Relaxed structures from a DFT study of the (102)[010] symmetric tilt grain boundary in C11b MoSi2

They can include metastable forms and reference structures, such as a clean host or a free molecule. Learned potentials proposed many of the starting structures, and made any amorphous part.

One form of the boundary (40 Mo and 80 Si atoms), relaxed in r2SCAN:
120
Lattice="6.4036 0 0 0 10.1059 0 0 0 25.6323" pbc="T T T"
Si 0 1.017 0.166
Si 3.202 1.007 0.163
Mo 1.609 9.095 0.569
Mo 4.795 9.095 0.569
Si 0 7.067 1.012
Si 3.202 7.086 1.038
Si 1.588 5.061 1.432
Si 4.816 5.061 1.432
Mo 0 3.049 1.831
Mo 3.202 3.057 1.813
Si 1.625 1.005 2.233
Si 4.779 1.005 2.233
Si 0 9.162 2.477
Si 3.202 9.1 2.73
Mo 1.616 7.044 3.054
Mo 4.788 7.044 3.054
Si 3.202 5.052 3.52
Si 0 5.143 3.615
Si 1.593 3.043 3.868
Si 4.811 3.043 3.868
Mo 0 1.06 4.192
Mo 3.202 1.12 4.19
Si 0 8.432 4.653
Si 3.202 6.96 5.07
Si 0 3.045 5.742
Si 3.202 3.045 5.762
Mo 1.601 5.013 5.752
Mo 4.803 5.013 5.752
Si 1.601 10.057 5.752
Si 4.803 10.057 5.752
Si 0 6.96 6.434
Si 3.202 8.432 6.852
Mo 0 1.12 7.314
Mo 3.202 1.06 7.312
Si 1.609 3.043 7.636
Si 4.795 3.043 7.636
Si 3.202 5.143 7.889
Si 0 5.052 7.984
Mo 1.586 7.044 8.45
Mo 4.818 7.044 8.45
Si 0 9.1 8.774
Si 3.202 9.162 9.027
Si 1.577 1.005 9.271
Si 4.826 1.005 9.271
Mo 3.202 3.049 9.673
Mo 0 3.057 9.691
Si 1.614 5.061 10.072
Si 4.79 5.061 10.072
Si 0 7.086 10.466
Si 3.202 7.067 10.492
Mo 1.593 9.095 10.935
Mo 4.81 9.095 10.935
Si 0 1.007 11.341
Si 3.202 1.017 11.338
Si 1.602 3.055 11.735
Si 4.801 3.055 11.735
Mo 0 5.055 12.161
Mo 3.202 5.051 12.159
Si 1.6 7.051 12.585
Si 4.804 7.051 12.585
Si 0 9.089 12.982
Si 3.202 9.098 12.979
Mo 1.609 1.01 13.385
Mo 4.795 1.01 13.385
Si 0 3.038 13.828
Si 3.202 3.02 13.854
Si 1.588 5.045 14.249
Si 4.816 5.045 14.249
Mo 3.202 7.049 14.629
Mo 0 7.057 14.647
Si 1.625 9.101 15.05
Si 4.779 9.101 15.05
Si 0 0.944 15.293
Si 3.202 1.006 15.546
Mo 1.616 3.062 15.87
Mo 4.788 3.062 15.87
Si 3.202 5.054 16.336
Si 0 4.963 16.431
Si 1.593 7.063 16.684
Si 4.811 7.063 16.684
Mo 0 9.046 17.008
Mo 3.202 8.986 17.006
Si 0 1.674 17.469
Si 3.202 3.146 17.886
Si 1.601 0.049 18.568
Si 4.803 0.049 18.568
Mo 1.601 5.093 18.568
Mo 4.803 5.093 18.568
Si 0 7.061 18.558
Si 3.202 7.061 18.579
Si 0 3.146 19.25
Si 3.202 1.674 19.668
Mo 0 8.986 20.13
Mo 3.202 9.046 20.128
Si 1.609 7.063 20.452
Si 4.795 7.063 20.452
Si 3.202 4.963 20.705
Si 0 5.054 20.8
Mo 1.586 3.062 21.266
Mo 4.818 3.062 21.266
Si 0 1.006 21.59
Si 3.202 0.944 21.843
Si 1.577 9.101 22.087
Si 4.826 9.101 22.087
Mo 0 7.049 22.507
Mo 3.202 7.057 22.489
Si 1.614 5.045 22.888
Si 4.79 5.045 22.888
Si 0 3.02 23.282
Si 3.202 3.038 23.308
Mo 1.593 1.01 23.751
Mo 4.81 1.01 23.751
Si 0 9.098 24.158
Si 3.202 9.089 24.154
Si 1.602 7.051 24.551
Si 4.801 7.051 24.551
Mo 0 5.051 24.978
Mo 3.202 5.055 24.975
Si 1.6 3.055 25.401
Si 4.804 3.055 25.401

One form of the boundary (20 Mo and 40 Si atoms), relaxed in r2SCAN:
60
Lattice="3.2018 0 0 0 10.1059 0 0 0 25.5833" pbc="T T T"
Si 1.601 4.062 0.296
Si 0 2.033 0.666
Mo 1.601 0.049 1.076
Si 0 8.158 1.513
Si 1.601 6.101 1.941
Mo 0 4.073 2.328
Si 1.601 2.069 2.792
Si 0 0.055 3.204
Mo 1.601 8.17 3.545
Si 0 6.1 3.951
Si 1.601 4.087 4.432
Mo 0 2.05 4.795
Si 1.601 0.128 5.38
Si 0 8.161 5.586
Mo 1.601 6.208 5.861
Si 0 4.914 7.244
Si 0 2.36 7.384
Si 1.601 8.07 7.469
Mo 0 9.971 7.497
Si 1.601 3.442 8.645
Mo 1.601 6 8.979
Si 0 8.032 9.341
Si 1.601 0.037 9.581
Mo 0 1.979 10.142
Si 1.601 4.081 10.791
Si 0 6.036 10.978
Mo 1.601 8.053 11.381
Si 0 10.06 11.763
Si 1.601 1.96 12.199
Mo 0 4.009 12.688
Si 1.601 6.044 13.088
Si 0 8.073 13.458
Mo 1.601 10.057 13.868
Si 0 1.948 14.305
Si 1.601 4.005 14.732
Mo 0 6.033 15.12
Si 1.601 8.036 15.583
Si 0 10.05 15.995
Mo 1.601 1.936 16.337
Si 0 4.006 16.742
Si 1.601 6.019 17.224
Mo 0 8.055 17.586
Si 1.601 9.978 18.172
Si 0 1.945 18.378
Mo 1.601 3.898 18.653
Si 0 5.192 20.036
Si 0 7.746 20.176
Mo 0 0.135 20.289
Si 1.601 2.036 20.261
Si 1.601 6.664 21.436
Mo 1.601 4.105 21.77
Si 0 2.073 22.132
Si 1.601 10.068 22.372
Mo 0 8.127 22.934
Si 1.601 6.025 23.582
Si 0 4.07 23.769
Mo 1.601 2.053 24.173
Si 0 0.046 24.555
Si 1.601 8.146 24.991
Mo 0 6.097 25.48

One form of the boundary (20 Mo and 40 Si atoms), relaxed in r2SCAN:
60
Lattice="3.2018 0 0 0 10.1059 0 0 0 25.6284" pbc="T T T"
Si 1.601 4.087 0.232
Si 0 2.033 0.656
Mo 1.601 0.027 1.08
Si 0 8.146 1.509
Si 1.601 6.111 1.87
Mo 0 4.085 2.269
Si 1.601 2.036 2.76
Si 0 0.026 3.2
Mo 1.601 8.126 3.576
Si 0 6.097 3.956
Si 1.601 4.125 4.202
Mo 0 2.042 4.779
Si 1.601 0.13 5.385
Si 0 8.107 5.613
Mo 1.601 6.097 5.934
Si 1.601 3.441 6.383
Si 0 5.03 7.545
Si 1.601 8.064 7.503
Mo 0 10.036 7.537
Si 1.601 1.885 8.091
Mo 1.601 6.136 9.081
Si 0 8.06 9.382
Si 1.601 10.075 9.724
Mo 0 1.941 10.141
Si 1.601 4.015 10.556
Si 0 6.011 11.013
Mo 1.601 8.077 11.427
Si 0 10.088 11.823
Si 1.601 2.002 12.208
Mo 0 3.994 12.643
Si 1.601 6.019 13.046
Si 0 8.073 13.47
Mo 1.601 10.079 13.894
Si 0 1.96 14.323
Si 1.601 3.995 14.684
Mo 0 6.021 15.083
Si 1.601 8.07 15.574
Si 0 10.08 16.015
Mo 1.601 1.98 16.39
Si 0 4.009 16.77
Si 1.601 5.98 17.016
Mo 0 8.064 17.594
Si 1.601 9.975 18.2
Si 0 1.999 18.427
Mo 1.601 4.009 18.748
Si 1.601 6.665 19.197
Si 1.601 2.042 20.317
Mo 0 0.07 20.351
Si 0 5.075 20.359
Si 1.601 8.221 20.906
Mo 1.601 3.97 21.896
Si 0 2.046 22.197
Si 1.601 0.031 22.538
Mo 0 8.165 22.956
Si 1.601 6.091 23.37
Si 0 4.095 23.827
Mo 1.601 2.028 24.241
Si 0 0.018 24.637
Si 1.601 8.104 25.022
Mo 0 6.112 25.457

One form of the boundary (20 Mo and 40 Si atoms), relaxed in r2SCAN:
60
Lattice="3.2018 0 0 0 10.1059 0 0 0 25.3936" pbc="T T T"
Si 1.601 4.197 0.242
Si 0 2.168 0.665
Mo 1.601 0.172 1.066
Si 0 8.274 1.472
Si 1.601 6.216 1.855
Mo 0 4.191 2.27
Si 1.601 2.186 2.809
Si 0 0.19 3.177
Mo 1.601 8.291 3.501
Si 0 6.224 3.858
Si 1.601 4.16 4.389
Mo 0 2.195 4.877
Si 1.601 0.232 5.345
Si 0 8.252 5.514
Mo 1.601 6.285 5.765
Si 0 4.515 6.381
Si 1.601 8.055 7.407
Mo 0 10.023 7.463
Si 1.601 1.911 7.777
Si 0 3.891 8.592
Mo 1.601 5.898 8.822
Si 0 7.912 9.26
Si 1.601 10 9.567
Mo 0 1.874 10.023
Si 1.601 3.87 10.496
Si 0 5.902 10.84
Mo 1.601 7.933 11.271
Si 0 9.936 11.704
Si 1.601 1.855 12.089
Mo 0 3.88 12.517
Si 1.601 5.909 12.939
Si 0 7.938 13.362
Mo 1.601 9.934 13.762
Si 0 1.832 14.169
Si 1.601 3.89 14.552
Mo 0 5.915 14.966
Si 1.601 7.92 15.506
Si 0 9.916 15.874
Mo 1.601 1.815 16.197
Si 0 3.882 16.555
Si 1.601 5.946 17.086
Mo 0 7.911 17.574
Si 1.601 9.874 18.042
Si 0 1.854 18.211
Mo 1.601 3.821 18.462
Si 0 5.591 19.077
Si 1.601 2.051 20.104
Mo 0 0.083 20.16
Si 1.601 8.195 20.473
Si 0 6.215 21.289
Mo 1.601 4.208 21.519
Si 0 2.194 21.957
Si 1.601 0.106 22.264
Mo 0 8.232 22.72
Si 1.601 6.236 23.193
Si 0 4.204 23.537
Mo 1.601 2.173 23.968
Si 0 0.169 24.401
Si 1.601 8.251 24.786
Mo 0 6.225 25.214

The cleaved cell (20 Mo and 40 Si atoms), relaxed in r2SCAN:
60
Lattice="3.2018 0 0 0 10.1059 0 0 0 38.5833" pbc="T T F"
Si 0.002 4.123 7.024
Mo 1.603 6.038 7.41
Si 0.002 8.029 7.738
Si 1.603 0.078 8.249
Mo 0.002 2.025 8.6
Si 1.603 4.009 8.939
Si 0.002 6.04 9.363
Mo 1.603 8.101 9.785
Si 0.002 10.092 10.238
Si 1.603 2.013 10.599
Mo 0.002 4.036 11.041
Si 1.603 6.046 11.455
Si 0.002 8.083 11.871
Mo 1.603 10.074 12.287
Si 0.002 1.98 12.693
Si 1.603 4.021 13.078
Mo 0.002 6.048 13.498
Si 1.603 8.048 13.981
Si 0.002 10.065 14.395
Mo 1.603 1.954 14.719
Si 0.002 4.022 15.115
Si 1.603 6.031 15.609
Mo 0.002 8.066 15.979
Si 1.603 9.988 16.564
Si 0.002 1.958 16.759
Mo 1.603 3.909 17.03
Si 0.002 5.2 18.415
Si 1.603 2.05 18.643
Si 0.002 7.754 18.563
Mo 0.002 0.147 18.675
Si 1.603 6.669 19.818
Mo 1.603 4.113 20.158
Si 0.002 2.085 20.512
Si 1.603 10.075 20.754
Mo 0.002 8.135 21.321
Si 1.603 6.031 21.967
Si 0.002 4.078 22.15
Mo 1.603 2.058 22.558
Si 0.002 0.053 22.928
Si 1.603 8.15 23.368
Mo 0.002 6.106 23.872
Si 1.603 4.072 24.259
Si 0.002 2.042 24.617
Mo 1.603 0.044 25.049
Si 0.002 8.143 25.486
Si 1.603 6.1 25.919
Mo 0.002 4.079 26.294
Si 1.603 2.071 26.714
Si 0.002 0.036 27.113
Mo 1.603 8.135 27.528
Si 0.002 6.116 27.994
Si 1.603 4.084 28.354
Mo 0.002 2.092 28.786
Si 1.603 0.03 29.209
Si 0.002 8.105 29.642
Mo 1.603 6.119 29.982
Si 0.002 4.17 30.34
Si 1.603 2.015 30.843
Mo 0.002 0.024 31.162
Si 1.603 8.216 31.559
